Relaxed structures from a DFT study of interstitial Mg at the threading screw (c-type) dislocation in GaN (P63mc)

They can include metastable forms and reference structures, such as a clean host or a free molecule. Learned potentials proposed many of the starting structures, and made any amorphous part.

The defect in the dipole's cell (Ga336MgN336, charge -2), relaxed in r2SCAN:
673
Lattice="17.5781 -19.2567 2.5678 20.6375 19.2567 -2.5087 0 0 10.3674" pbc="T T T"
N 15.419 13.253 -1.418
N 16.982 10.513 -1.35
N 23.317 10.567 -1.298
N 24.9 13.334 -1.283
N 20.148 10.546 -1.244
N 18.565 13.299 -1.196
N 21.731 13.323 -1.16
N 20.139 16.08 -0.95
N 23.303 16.095 -0.986
Ga 13.75 8.69 -0.927
Ga 26.525 8.73 -0.87
Ga 15.36 11.428 -0.815
Ga 15.343 5.947 -0.664
Ga 24.925 5.991 -0.668
Ga 16.947 8.692 -0.69
Ga 23.331 8.731 -0.661
Ga 24.927 11.48 -0.722
Ga 20.139 8.714 -0.599
Ga 18.542 11.452 -0.625
Ga 21.734 11.472 -0.595
Ga 16.947 14.201 -0.587
Ga 18.543 5.96 -0.513
Ga 21.736 5.976 -0.513
Ga 20.132 14.213 -0.464
Ga 23.324 14.225 -0.504
Ga 23.325 3.237 -0.358
Ga 16.949 3.215 -0.332
Ga 20.14 3.226 -0.286
Ga 18.534 16.963 -0.255
N 4.25 3.241 -0.243
Ga 21.712 16.968 -0.223
Ga 12.193 0.467 0.022
Ga 15.376 0.472 -0.01
Ga 18.551 0.474 -0.003
Ga 21.705 0.483 -0.004
N 7.493 3.229 0.062
N 32.862 3.372 0.059
N 9.261 0.394 0.236
Ga 2.631 2.29 0.241
Ga 23.37 -2.272 0.347
Ga 5.826 2.287 0.36
Ga 34.423 2.296 0.419
Ga 13.821 -2.276 0.486
N 9.049 5.943 0.5
N 31.222 6.015 0.531
Ga 26.561 -2.29 0.562
Mg 29.912 0.496 0.718
N 10.616 8.69 0.686
Ga 24.966 -5.039 0.759
N 8.947 -3.138 0.786
N 10.736 3.212 0.807
N 29.49 3.332 0.764
N 29.651 8.766 0.764
N 7.431 -5.916 0.932
Ga 12.241 -5.014 0.919
Ga 10.632 -2.236 0.945
Ga 9.047 2.386 0.874
Ga 7.39 5.03 0.875
Ga 32.903 5.12 0.904
Ga 31.314 2.533 0.957
N 12.218 5.938 0.966
N 28.019 6.044 0.955
N 13.79 8.685 1.028
N 31.475 -3.265 1.095
Ga 8.982 7.773 1.144
N 26.467 8.77 1.084
N 15.399 11.414 1.138
Ga 10.649 -7.761 1.16
Ga 28.153 -5.022 1.151
N 24.892 11.515 1.233
N 5.818 -3.159 1.324
N 26.389 3.296 1.334
N 15.367 5.916 1.292
N 24.864 6.008 1.285
N 16.965 8.675 1.263
N 23.298 8.744 1.293
N 18.556 11.457 1.329
Ga 29.739 -7.805 1.428
Ga 9.062 -4.977 1.375
N 27.86 0.584 1.445
N 13.794 3.137 1.434
Ga 10.58 5.022 1.388
Ga 29.66 5.115 1.39
N 18.545 5.931 1.441
N 21.715 5.959 1.44
N 20.134 8.708 1.354
N 21.722 11.489 1.358
N 16.985 14.211 1.367
Ga 7.478 -7.764 1.515
N 34.559 -3.19 1.508
Ga 12.161 7.782 1.528
N 20.143 14.239 1.49
N 23.309 14.261 1.45
Ga 31.367 -5.091 1.645
Ga 29.917 -2.32 1.634
N 16.962 3.167 1.625
N 23.292 3.203 1.596
Ga 28.097 7.853 1.576
Ga 13.755 10.53 1.63
N 7.167 -0.367 1.67
N 20.134 3.184 1.669
Ga 26.515 10.591 1.733
N 18.561 16.999 1.7
N 21.72 17.007 1.733
Ga 5.877 -5.026 1.795
N 4.178 -0.387 1.812
N 33.124 -0.36 1.822
Ga 26.495 5.126 1.837
Ga 15.345 7.779 1.831
Ga 15.381 13.234 1.823
Ga 7.398 -2.248 1.897
N 1.06 -0.406 1.856
N 36.161 -0.405 1.91
N 15.402 0.399 1.946
N 24.877 0.432 1.91
Ga 27.998 2.384 1.852
Ga 13.748 5.027 1.863
Ga 24.916 7.843 1.861
Ga 16.956 10.516 1.884
Ga 23.328 10.574 1.934
Ga 24.926 13.33 1.946
N 12.245 0.294 1.977
N 18.566 0.423 1.952
N 21.729 0.432 1.951
Ga 18.545 7.788 1.993
Ga 21.734 7.811 2.002
Ga 20.14 10.547 1.986
Ga 18.547 13.284 2.032
Ga 32.944 -2.25 2.123
Ga 12.224 2.223 2.053
Ga 16.946 5.042 2.092
Ga 23.327 5.072 2.079
Ga 21.732 13.309 2.071
Ga 4.252 -2.276 2.195
N 20.191 -2.324 2.247
N 30.381 -0.59 2.191
Ga 24.911 2.333 2.247
N 2.628 2.357 2.197
Ga 20.141 5.053 2.157
Ga 23.322 16.063 2.242
N 15.401 -16.016 2.339
N 18.615 -16.017 2.264
N 17.007 -2.331 2.275
N 23.38 -2.326 2.304
Ga 8.806 0.348 2.313
Ga 15.375 2.291 2.314
N 5.808 2.382 2.309
Ga 20.128 16.045 2.277
N 13.832 -2.353 2.437
Ga 18.555 2.303 2.389
Ga 21.737 2.313 2.38
N 34.459 2.389 2.387
N 17.01 -13.276 2.522
N 20.214 -13.282 2.519
N 18.608 -5.065 2.481
N 21.799 -5.068 2.518
N 26.607 -2.332 2.528
N 18.611 -10.541 2.615
N 17.015 -7.797 2.637
N 20.208 -7.806 2.615
N 15.416 -5.07 2.589
Ga 26.57 -0.369 2.596
Ga 2.618 0.467 2.597
Ga 5.723 0.477 2.592
N 23.423 -13.295 2.694
N 13.827 -13.221 2.685
N 15.42 -10.519 2.702
N 21.812 -10.549 2.685
N 23.404 -7.81 2.745
N 24.991 -5.062 2.713
Ga 16.994 -0.448 2.696
Ga 20.162 -0.443 2.69
Ga 23.333 -0.432 2.695
Ga 34.607 0.471 2.687
Ga 37.704 0.463 2.675
Ga 31.671 0.681 2.697
Ga 17.011 -16.968 2.818
N 13.814 -7.798 2.811
Ga 13.839 -0.453 2.754
N 8.964 2.274 2.831
N 7.42 5.058 2.828
N 25.008 -10.568 2.91
N 12.204 -10.508 2.938
N 12.231 -5.078 2.871
N 10.678 -2.413 2.905
N 31.242 2.628 2.927
N 32.88 5.172 2.858
N 26.587 -7.833 3.017
Ga 18.608 -3.196 2.971
Ga 21.789 -3.191 2.992
Ga 4.204 3.214 2.984
Ga 18.607 -14.217 3.073
N 10.609 -7.75 3.117
N 28.168 -5.122 3.101
Ga 15.439 -3.202 3.069
Ga 24.98 -3.159 3.134
Ga 10.716 -0.528 3.111
N 9.027 7.759 3.102
Ga 15.418 -14.212 3.151
Ga 21.79 -14.221 3.154
Ga 20.199 -11.464 3.247
Ga 17.026 -5.949 3.207
Ga 20.202 -5.95 3.176
Ga 17.017 -11.461 3.253
Ga 18.612 -8.707 3.262
Ga 21.791 -8.709 3.32
Ga 23.38 -5.946 3.293
N 9.009 -4.977 3.336
Ga 7.376 3.18 3.275
N 10.625 4.968 3.35
N 29.613 5.117 3.342
Ga 23.378 -11.474 3.403
Ga 13.843 -11.424 3.416
Ga 15.436 -8.697 3.357
N 29.782 -7.818 3.385
Ga 13.852 -5.961 3.395
Ga 12.3 -3.23 3.372
Ga 32.936 3.314 3.354
Ga 24.962 -8.727 3.527
N 7.43 -7.733 3.472
N 29.852 -2.654 3.549
N 12.203 7.745 3.486
N 28.058 7.839 3.533
Ga 12.238 -8.684 3.592
Ga 26.532 -5.982 3.574
N 31.437 -5.141 3.595
N 13.792 10.516 3.586
Ga 10.647 -11.432 3.719
Ga 10.654 -5.919 3.741
Ga 28.116 -3.287 3.661
Ga 8.977 5.922 3.725
N 26.483 10.588 3.688
N 5.844 -4.968 3.753
N 27.979 2.305 3.801
N 13.794 4.984 3.821
N 26.457 5.078 3.795
Ga 31.288 5.979 3.751
N 15.377 7.758 3.786
N 24.891 7.823 3.816
N 16.973 10.523 3.836
N 15.39 13.278 3.774
Ga 9.061 -8.671 3.925
Ga 28.146 -8.722 3.853
N 7.429 -2.163 3.856
Ga 29.655 3.263 3.939
N 18.556 7.775 3.945
Ga 10.571 8.693 3.913
N 20.145 10.548 3.939
N 23.313 10.573 3.888
N 24.896 13.341 3.902
Ga 29.746 -5.969 3.999
Ga 9.078 -3.156 3.991
Ga 29.857 -0.703 3.988
N 12.239 2.179 3.997
Ga 10.562 3.138 4
N 16.965 5.011 4.046
N 23.302 5.047 4.034
N 21.726 7.798 3.955
Ga 29.7 8.741 3.993
N 18.56 13.299 3.984
N 21.726 13.327 4.025
N 32.992 -2.271 4.069
N 20.138 5.028 4.11
Ga 7.476 -5.916 4.161
N 4.258 -2.226 4.151
N 24.87 2.295 4.203
Ga 12.153 5.93 4.194
Ga 28.1 6.007 4.202
N 20.125 16.083 4.234
N 23.296 16.099 4.199
N 15.379 2.249 4.268
N 18.553 2.267 4.343
N 21.721 2.278 4.335
Ga 13.749 8.694 4.256
Ga 26.515 8.749 4.317
Ga 31.413 -3.348 4.357
Ga 15.349 11.442 4.37
N 2.658 0.507 4.55
N 5.854 0.539 4.524
Ga 15.343 5.948 4.52
Ga 24.917 5.998 4.518
Ga 16.943 8.697 4.494
Ga 23.326 8.736 4.525
Ga 24.922 11.488 4.463
Ga 5.895 -3.169 4.55
N 16.968 -0.486 4.65
N 20.145 -0.48 4.643
N 23.299 -0.482 4.647
N 26.41 -0.476 4.595
N 34.555 0.502 4.643
N 37.703 0.502 4.629
Ga 26.508 3.26 4.565
Ga 20.137 8.716 4.585
Ga 18.54 11.453 4.559
Ga 21.73 11.474 4.59
Ga 16.942 14.196 4.593
Ga 34.528 -3.231 4.717
N 13.771 -0.502 4.71
N 31.401 0.48 4.677
Ga 13.74 3.202 4.658
Ga 18.542 5.962 4.671
Ga 21.733 5.979 4.671
Ga 20.127 14.214 4.721
Ga 23.319 14.228 4.681
N 17.024 -16.903 4.775
Ga 28.065 0.479 4.781
Ga 23.327 3.243 4.827
N 18.589 -3.222 4.926
N 21.786 -3.226 4.949
Ga 7.506 -0.4 4.91
N 4.255 3.242 4.94
Ga 16.951 3.215 4.852
Ga 20.143 3.225 4.898
Ga 18.515 16.954 4.939
N 18.611 -14.164 5.027
N 15.386 -3.223 5.025
Ga 4.262 -0.446 5.048
Ga 21.702 16.968 4.963
N 15.419 -14.15 5.107
N 21.802 -14.166 5.107
N 20.202 -5.963 5.129
N 24.985 -3.231 5.097
Ga 1.069 -0.458 5.091
Ga 32.944 -0.5 5.071
N 10.462 -0.4 5.092
Ga 24.895 0.509 5.099
N 17.011 -11.425 5.207
N 20.207 -11.435 5.199
N 18.607 -8.695 5.215
N 17.002 -5.955 5.161
N 23.402 -5.973 5.249
Ga 36.114 -0.474 5.154
Ga 12.194 0.468 5.206
Ga 15.38 0.472 5.174
Ga 18.562 0.474 5.181
Ga 21.735 0.484 5.177
N 7.495 3.228 5.246
N 15.408 -8.679 5.31
N 21.806 -8.708 5.273
N 12.164 -3.195 5.335
N 32.885 3.26 5.293
N 23.404 -11.456 5.356
N 13.818 -11.392 5.37
N 13.794 -5.947 5.351
N 9.261 0.393 5.422
Ga 2.638 2.291 5.426
Ga 18.61 -16.04 5.492
N 12.199 -8.675 5.548
N 25 -8.736 5.482
N 26.589 -5.994 5.533
Ga 17.003 -2.277 5.505
Ga 20.188 -2.275 5.475
Ga 23.37 -2.263 5.532
Ga 5.829 2.287 5.544
Ga 15.434 -16.034 5.555
N 28.178 -3.245 5.62
Ga 34.5 2.269 5.61
Ga 20.196 -13.291 5.749
N 10.609 -11.422 5.676
N 10.589 -5.917 5.7
Ga 18.608 -5.027 5.712
Ga 21.791 -5.028 5.747
Ga 13.822 -2.275 5.67
Ga 26.541 -2.252 5.715
N 9.05 5.941 5.684
N 31.242 5.978 5.709
Ga 17.021 -13.287 5.752
Ga 18.61 -10.535 5.846
N 28.192 -8.741 5.811
Ga 20.202 -7.783 5.845
Ga 15.424 -5.027 5.82
Ga 31.311 2.213 5.847
Ga 23.374 -13.305 5.921
Ga 13.862 -13.246 5.924
Ga 15.436 -10.518 5.937
Ga 21.79 -10.543 5.915
N 9.018 -8.674 5.88
Ga 17.022 -7.776 5.87
Ga 24.968 -5.024 5.937
N 29.621 3.198 5.895
N 10.616 8.686 5.869
N 29.66 8.743 5.949
Ga 13.834 -7.775 6.042
Ga 23.383 -7.79 5.973
N 29.786 -5.971 5.959
N 8.946 -3.134 5.97
N 10.737 3.211 5.991
Ga 24.972 -10.564 6.139
N 7.429 -5.91 6.117
Ga 12.242 -5.011 6.103
Ga 10.632 -2.235 6.129
Ga 9.049 2.385 6.058
Ga 7.391 5.029 6.059
Ga 32.892 5.043 6.093
N 12.219 5.937 6.15
Ga 12.241 -10.52 6.168
Ga 26.553 -7.805 6.246
N 28.078 5.968 6.157
N 13.792 8.682 6.212
Ga 10.649 -7.754 6.345
Ga 28.122 -5.047 6.337
N 31.41 -3.203 6.281
Ga 8.982 7.771 6.328
N 26.488 8.739 6.272
N 15.395 11.419 6.321
N 16.966 8.676 6.447
N 24.901 11.503 6.418
N 5.815 -3.155 6.508
N 26.501 3.17 6.521
N 15.37 5.914 6.476
N 24.904 5.96 6.472
N 20.142 8.701 6.538
N 23.314 8.726 6.478
N 18.562 11.449 6.512
N 21.728 11.482 6.543
N 16.997 14.191 6.544
Ga 29.738 -7.797 6.608
Ga 9.061 -4.973 6.56
Ga 29.693 -2.309 6.573
N 13.796 3.136 6.618
Ga 10.581 5.021 6.572
Ga 29.727 5.002 6.555
N 18.551 5.929 6.625
N 21.73 5.947 6.625
N 23.312 14.258 6.635
Ga 7.475 -7.757 6.699
N 34.549 -3.196 6.67
Ga 12.162 7.781 6.711
N 20.145 14.237 6.675
Ga 31.329 -5.049 6.845
N 28.207 0.333 6.77
N 16.967 3.165 6.809
N 23.33 3.183 6.785
Ga 28.119 7.803 6.758
Ga 13.758 10.526 6.815
N 7.163 -0.365 6.855
N 20.148 3.18 6.853
Ga 26.524 10.57 6.916
N 18.553 16.997 6.892
N 21.719 17.007 6.916
Ga 5.874 -5.022 6.979
N 1.034 -0.406 7.045
N 4.169 -0.386 6.998
N 32.94 -0.419 7.019
Ga 28.162 2.277 7.004
Ga 13.75 5.026 7.047
Ga 26.537 5.046 7.01
Ga 15.348 7.778 7.015
Ga 24.933 7.811 7.043
Ga 15.375 13.247 6.998
Ga 7.396 -2.246 7.082
N 29.478 -0.365 7.095
N 36.09 -0.414 7.109
N 15.406 0.398 7.129
N 18.576 0.421 7.135
N 21.754 0.426 7.132
N 24.939 0.405 7.066
Ga 16.955 10.519 7.065
Ga 23.335 10.562 7.117
Ga 24.929 13.323 7.129
N 12.247 0.293 7.161
Ga 12.226 2.222 7.237
Ga 18.548 7.786 7.176
Ga 21.742 7.802 7.186
Ga 20.145 10.541 7.17
Ga 18.552 13.273 7.217
Ga 32.927 -2.324 7.308
Ga 16.95 5.041 7.276
Ga 20.148 5.05 7.341
Ga 23.344 5.056 7.265
Ga 21.735 13.305 7.254
N 18.627 -16.013 7.447
Ga 4.247 -2.275 7.38
N 20.195 -2.325 7.431
Ga 24.951 2.301 7.436
N 2.624 2.355 7.381
Ga 23.321 16.062 7.426
N 15.43 -16.007 7.512
N 17.009 -2.332 7.459
N 23.391 -2.334 7.492
Ga 8.805 0.349 7.499
Ga 15.378 2.291 7.498
N 5.806 2.382 7.493
Ga 20.127 16.048 7.463
N 13.833 -2.355 7.621
Ga 18.562 2.302 7.573
Ga 21.753 2.307 7.563
N 34.467 2.347 7.565
N 17.013 -13.275 7.706
N 20.216 -13.281 7.703
N 18.607 -5.066 7.665
N 21.798 -5.069 7.701
N 26.609 -2.411 7.695
N 18.611 -10.541 7.799
N 17.012 -7.801 7.822
N 20.207 -7.806 7.799
N 15.415 -5.072 7.774
Ga 26.514 -0.496 7.813
Ga 31.35 0.397 7.822
Ga 2.603 0.465 7.782
Ga 5.717 0.477 7.776
N 13.815 -13.258 7.877
N 23.423 -13.296 7.877
N 21.811 -10.551 7.868
N 15.413 -10.531 7.889
N 23.401 -7.816 7.928
N 24.986 -5.08 7.893
Ga 13.841 -0.454 7.938
Ga 16.999 -0.449 7.879
Ga 20.173 -0.444 7.871
Ga 23.354 -0.44 7.879
Ga 34.485 0.439 7.868
Ga 37.659 0.457 7.858
N 31.275 2.3 7.893
Ga 17.03 -16.967 8.001
N 13.813 -7.803 7.995
N 8.964 2.274 8.015
N 7.419 5.058 8.012
N 32.849 5.087 8.036
N 25.007 -10.573 8.094
N 12.203 -10.521 8.124
N 12.231 -5.081 8.055
N 10.678 -2.415 8.089
N 26.581 -7.846 8.2
Ga 18.61 -3.196 8.156
Ga 21.791 -3.193 8.178
Ga 4.201 3.213 8.168
Ga 15.427 -14.217 8.34
Ga 18.61 -14.216 8.258
Ga 21.791 -14.222 8.338
N 10.61 -7.758 8.302
N 28.159 -5.17 8.291
Ga 15.44 -3.203 8.253
Ga 24.978 -3.187 8.337
Ga 10.716 -0.53 8.294
N 9.027 7.758 8.286
Ga 17.018 -11.462 8.438
Ga 20.198 -11.465 8.431
Ga 18.611 -8.707 8.446
Ga 17.025 -5.952 8.392
Ga 20.201 -5.95 8.36
Ga 15.431 -8.706 8.542
Ga 21.788 -8.712 8.504
Ga 23.375 -5.954 8.477
N 9.01 -4.982 8.52
N 29.833 -2.68 8.493
Ga 7.375 3.179 8.459
Ga 32.862 3.187 8.463
N 10.624 4.968 8.534
N 29.653 4.995 8.518
Ga 23.376 -11.476 8.587
Ga 13.834 -11.45 8.601
N 29.784 -7.83 8.564
Ga 13.851 -5.965 8.579
Ga 12.3 -3.233 8.556
Ga 24.958 -8.735 8.712
N 7.434 -7.744 8.656
N 12.203 7.743 8.669
N 28.074 7.798 8.712
Ga 12.238 -8.695 8.776
Ga 26.519 -6.003 8.768
N 31.416 -5.118 8.79
Ga 28.127 -3.347 8.839
N 13.795 10.511 8.772
Ga 10.652 -11.464 8.902
Ga 10.654 -5.925 8.925
N 5.846 -4.973 8.937
Ga 8.976 5.922 8.909
Ga 31.287 5.942 8.938
N 26.491 10.572 8.87
Ga 28.146 -8.728 9.036
N 7.429 -2.165 9.04
Ga 29.473 -0.903 9.009
N 27.969 2.253 8.961
N 13.794 4.983 9.004
N 26.463 5.05 8.962
N 15.379 7.755 8.97
N 24.898 7.812 8.996
Ga 9.063 -8.689 9.107
N 18.559 7.772 9.128
N 21.73 7.794 9.139
Ga 10.57 8.691 9.097
Ga 29.749 -5.991 9.188
Ga 9.078 -3.159 9.175
N 33.024 -2.346 9.24
N 12.238 2.179 9.181
Ga 10.56 3.137 9.183
Ga 29.686 3.143 9.175
N 16.965 5.011 9.229
N 23.307 5.04 9.218
Ga 29.703 8.726 9.175
Ga 7.477 -5.924 9.344
N 4.257 -2.228 9.335
N 20.139 5.027 9.293
N 24.87 2.268 9.39
Ga 12.152 5.929 9.378
Ga 28.119 5.958 9.371
Ga 31.366 -3.289 9.516
N 15.377 2.249 9.451
N 18.55 2.267 9.526
N 21.716 2.275 9.516
N 31.155 -0.18 9.597
Ga 5.895 -3.171 9.733
N 2.648 0.506 9.733
N 5.85 0.539 9.708
N 26.209 -0.613 9.751
N 16.961 -0.488 9.832
N 20.126 -0.485 9.823
N 23.246 -0.494 9.826
N 34.463 0.504 9.811
N 37.672 0.501 9.809
Ga 13.739 3.201 9.841
Ga 26.504 3.259 9.755
Ga 34.534 -3.261 9.917
N 13.768 -0.504 9.893
Ga 27.743 0.47 9.931
N 17.016 -16.91 9.957
N 18.586 -3.226 10.11
N 21.783 -3.233 10.133
Ga 7.504 -0.401 10.093
N 18.606 -14.17 10.212
N 15.385 -3.226 10.209
Ga 32.865 -0.536 10.239
Ga 4.256 -0.446 10.23
N 15.41 -14.172 10.295
N 21.8 -14.167 10.291
N 16.999 -5.96 10.345
N 20.199 -5.967 10.314
N 24.987 -3.259 10.298
Ga 1.051 -0.455 10.27
Ga 36.062 -0.457 10.324
N 10.461 -0.4 10.275
Ga 24.817 0.494 10.331
N 17.006 -11.434 10.391
N 20.204 -11.438 10.383
N 18.604 -8.7 10.399
N 23.399 -5.983 10.433
N 23.403 -11.456 10.54
N 15.403 -8.692 10.494
N 21.804 -8.712 10.457
N 13.792 -5.953 10.535
N 12.163 -3.198 10.519
N 13.806 -11.426 10.553
Ga 15.418 -16.058 10.75
Ga 18.602 -16.047 10.676
N 12.198 -8.689 10.732
N 25.002 -8.735 10.668
N 26.602 -5.987 10.726
Ga 17.001 -2.279 10.688
Ga 20.185 -2.278 10.658
N 28.267 -3.204 10.813
Ga 17.011 -13.297 10.936
Ga 20.192 -13.295 10.933
N 10.607 -11.455 10.859
N 10.589 -5.923 10.884
Ga 18.606 -5.03 10.895
Ga 21.789 -5.033 10.931
Ga 18.605 -10.54 11.03
N 28.193 -8.745 10.994
Ga 20.199 -7.787 11.029
Ga 15.423 -5.031 11.004
Ga 13.831 -13.292 11.1
Ga 23.373 -13.306 11.105
Ga 15.424 -10.536 11.117
Ga 21.788 -10.546 11.099
N 9.02 -8.687 11.063
Ga 17.017 -7.783 11.053
N 29.798 -5.985 11.147
Ga 13.831 -7.782 11.225
Ga 23.381 -7.795 11.158
Ga 24.972 -10.563 11.323
Ga 12.236 -10.537 11.349
Ga 26.561 -7.801 11.431
